Relaxed crystal structures

LiMoO2 (R-3m), relaxed in HSE06:
{"group": "R-3m", "cell": {"a": 2.752, "c": 16.052}, "sites": [["Li", "3a", 0, 0, 0], ["Mo", "3b", 0, 0, 0.5], ["O", "6c", 0, 0, 0.2525]]}

MoO(OH) (Cmc21), relaxed in r2SCAN+U:
{"group": "Cmc2_1", "cell": {"a": 3.309, "b": 12.144, "c": 4.228}, "sites": [["Mo", "4a", 0, 0.6791, 0.25], ["O", "4a", 0, 0.2938, 0.2488], ["O", "4a", 0, 0.0676, 0.2455], ["H", "4a", 0, 0.0165, 0.429]]}

Li2MoO2F (Cmc21), relaxed in r2SCAN+U:
{"group": "Cmc2_1", "cell": {"a": 3.129, "b": 5.015, "c": 14.856}, "sites": [["Li", "4a", 0, 0.0526, 0], ["Li", "4a", 0, 0.2896, 0.3505], ["Mo", "4a", 0, 0.3845, 0.1673], ["O", "4a", 0, 0.0341, 0.2496], ["O", "4a", 0, 0.269, 0.5825], ["F", "4a", 0, 0.3696, 0.9188]]}

LiBeMoO3 (P63mc), relaxed in r2SCAN+U:
{"group": "P6_3mc", "cell": {"a": 2.82, "c": 15.035}, "sites": [["O", "2b", "1/3", "2/3", 0], ["Mo", "2a", 0, 0, 0.0906], ["O", "2b", "2/3", "1/3", 0.1784], ["Be", "2b", "2/3", "1/3", 0.2868], ["O", "2a", 0, 0, 0.3227], ["Li", "2b", "1/3", "2/3", 0.4161]]}

Li2AlMoO4 (Cmc21), relaxed in r2SCAN+U:
{"group": "Cmc2_1", "cell": {"a": 2.965, "b": 4.899, "c": 19.897}, "sites": [["Li", "4a", 0, 0.0037, 0], ["Li", "4a", 0, 0.3039, 0.2645], ["Al", "4a", 0, 0.3477, 0.883], ["Mo", "4a", 0, 0.0236, 0.6351], ["O", "4a", 0, 0.0165, 0.8334], ["O", "4a", 0, 0.321, 0.0695], ["O", "4a", 0, 0.3224, 0.4337], ["O", "4a", 0, 0.3672, 0.7009]]}

Li2GaMoO4 (Cc), relaxed in r2SCAN+U:
{"group": "Cc", "cell": {"a": 3.055, "b": 5.015, "c": 19.991, "beta": 92.11}, "sites": [["Li", "4a", 0, 0.0255, 0], ["Li", "4a", 0.1386, 0.2768, 0.7398], ["Ga", "4a", 0.108, 0.3736, 0.1195], ["Mo", "4a", 0.17, 0.0549, 0.3663], ["O", "4a", 0.1019, 0.2959, 0.5659], ["O", "4a", 0.1227, 0.0422, 0.1719], ["O", "4a", 0.1534, 0.3986, 0.3028], ["O", "4a", 0.1815, 0.2914, 0.9291]]}

Li5Al2Mo3O10 (Cmc21), relaxed in r2SCAN+U:
{"group": "Cmc2_1", "cell": {"a": 3.009, "b": 4.933, "c": 49.776}, "sites": [["Li", "4a", 0, 0.0102, 0], ["Li", "4a", 0, 0.0501, 0.2087], ["Li", "4a", 0, 0.2873, 0.6053], ["Li", "4a", 0, 0.3124, 0.9061], ["Li", "4a", 0, 0.3885, 0.3121], ["Al", "4a", 0, 0.0366, 0.3593], ["Al", "4a", 0, 0.3371, 0.4532], ["Mo", "4a", 0, 0.043, 0.0537], ["Mo", "4a", 0, 0.282, 0.7606], ["Mo", "4a", 0, 0.3807, 0.1572], ["O", "4a", 0, 0.0073, 0.4334], ["O", "4a", 0, 0.0359, 0.1314], ["O", "4a", 0, 0.0625, 0.2865], ["O", "4a", 0, 0.2748, 0.683], ["O", "4a", 0, 0.2932, 0.8395], ["O", "4a", 0, 0.3026, 0.5277], ["O", "4a", 0, 0.3338, 0.9733], ["O", "4a", 0, 0.3657, 0.3793], ["O", "4a", 0, 0.3732, 0.2349], ["O", "4a", 0, 0.3877, 0.0796]]}

Li5Al3Mo2O10 (Cmc21), relaxed in r2SCAN+U:
{"group": "Cmc2_1", "cell": {"a": 2.93, "b": 4.889, "c": 49.127}, "sites": [["Li", "4a", 0, 0.0128, 0], ["Li", "4a", 0, 0.0448, 0.2134], ["Li", "4a", 0, 0.2972, 0.6075], ["Li", "4a", 0, 0.3276, 0.9045], ["Li", "4a", 0, 0.3581, 0.309], ["Al", "4a", 0, 0.0149, 0.3568], ["Al", "4a", 0, 0.2992, 0.7613], ["Al", "4a", 0, 0.3292, 0.4524], ["Mo", "4a", 0, 0.0317, 0.0546], ["Mo", "4a", 0, 0.3733, 0.1606], ["O", "4a", 0, 0.0022, 0.9321], ["O", "4a", 0, 0.0308, 0.1339], ["O", "4a", 0, 0.032, 0.2817], ["O", "4a", 0, 0.2844, 0.6874], ["O", "4a", 0, 0.3112, 0.5278], ["O", "4a", 0, 0.3165, 0.8365], ["O", "4a", 0, 0.3396, 0.9728], ["O", "4a", 0, 0.3461, 0.3773], ["O", "4a", 0, 0.3693, 0.241], ["O", "4a", 0, 0.3741, 0.0814]]}

Li5Al3Mo2O10 (C2/m), relaxed in r2SCAN+U:
{"group": "C2/m", "cell": {"a": 5.16, "b": 14.484, "c": 5.111, "beta": 109.79}, "sites": [["Al", "2a", 0, 0, 0], ["Al", "4g", 0, 0.1997, 0], ["Mo", "4g", 0, 0.4012, 0], ["Li", "2d", 0, 0.5, 0.5], ["Li", "4h", 0, 0.0986, 0.5], ["Li", "4h", 0, 0.295, 0.5], ["O", "4i", 0.2817, 0.5, 0.2364], ["O", "8j", 0.2547, 0.2921, 0.2171], ["O", "8j", 0.218, 0.0995, 0.2187]]}

Li5Al3Mo2O10 (Pc), relaxed in r2SCAN+U:
{"group": "Pc", "cell": {"a": 25.012, "b": 6.197, "c": 5.282, "beta": 97.69}, "sites": [["O", "2a", 0, 0.3604, 0.435], ["O", "2a", 0.0085, 0.9024, 0.3985], ["Al", "2a", 0.0299, 0.8674, 0.0918], ["Li", "2a", 0.0315, 0.3759, 0.1062], ["O", "2a", 0.1011, 0.8546, 0.1264], ["O", "2a", 0.1103, 0.3955, 0.1697], ["Al", "2a", 0.1298, 0.376, 0.5027], ["Li", "2a", 0.1282, 0.8755, 0.4971], ["O", "2a", 0.2007, 0.3552, 0.5655], ["O", "2a", 0.2085, 0.8968, 0.5315], ["Al", "2a", 0.2286, 0.8766, 0.2248], ["Li", "2a", 0.2273, 0.3738, 0.2275], ["O", "2a", 0.2995, 0.8558, 0.2525], ["O", "2a", 0.3076, 0.3963, 0.2959], ["Al", "2a", 0.3274, 0.3762, 0.6285], ["Li", "2a", 0.3266, 0.8744, 0.6236], ["O", "2a", 0.3983, 0.3557, 0.6905], ["O", "2a", 0.4068, 0.8974, 0.6563], ["Al", "2a", 0.4268, 0.8755, 0.3494], ["Li", "2a", 0.4247, 0.3731, 0.3522], ["O", "2a", 0.4977, 0.8526, 0.3765], ["O", "2a", 0.5042, 0.3959, 0.4208], ["Al", "2a", 0.5243, 0.3798, 0.7517], ["Li", "2a", 0.5249, 0.8781, 0.7487], ["O", "2a", 0.5967, 0.3855, 0.8017], ["O", "2a", 0.6015, 0.8883, 0.7993], ["Mo", "2a", 0.646, 0.3596, 0.4978], ["Mo", "2a", 0.6465, 0.8628, 0.4953], ["O", "2a", 0.6946, 0.3886, 0.1996], ["O", "2a", 0.6956, 0.8871, 0.1876], ["Li", "2a", 0.7464, 0.4022, 0.9049], ["Li", "2a", 0.7464, 0.902, 0.9019], ["O", "2a", 0.7997, 0.3918, 0.6169], ["O", "2a", 0.8002, 0.8874, 0.6162], ["Mo", "2a", 0.8482, 0.3607, 0.3166], ["Mo", "2a", 0.8483, 0.8594, 0.3105], ["O", "2a", 0.8976, 0.3855, 0.0137], ["O", "2a", 0.8966, 0.8931, 0.0081], ["Li", "2a", 0.9514, 0.4234, 0.7226], ["Li", "2a", 0.9454, 0.8702, 0.7259]]}
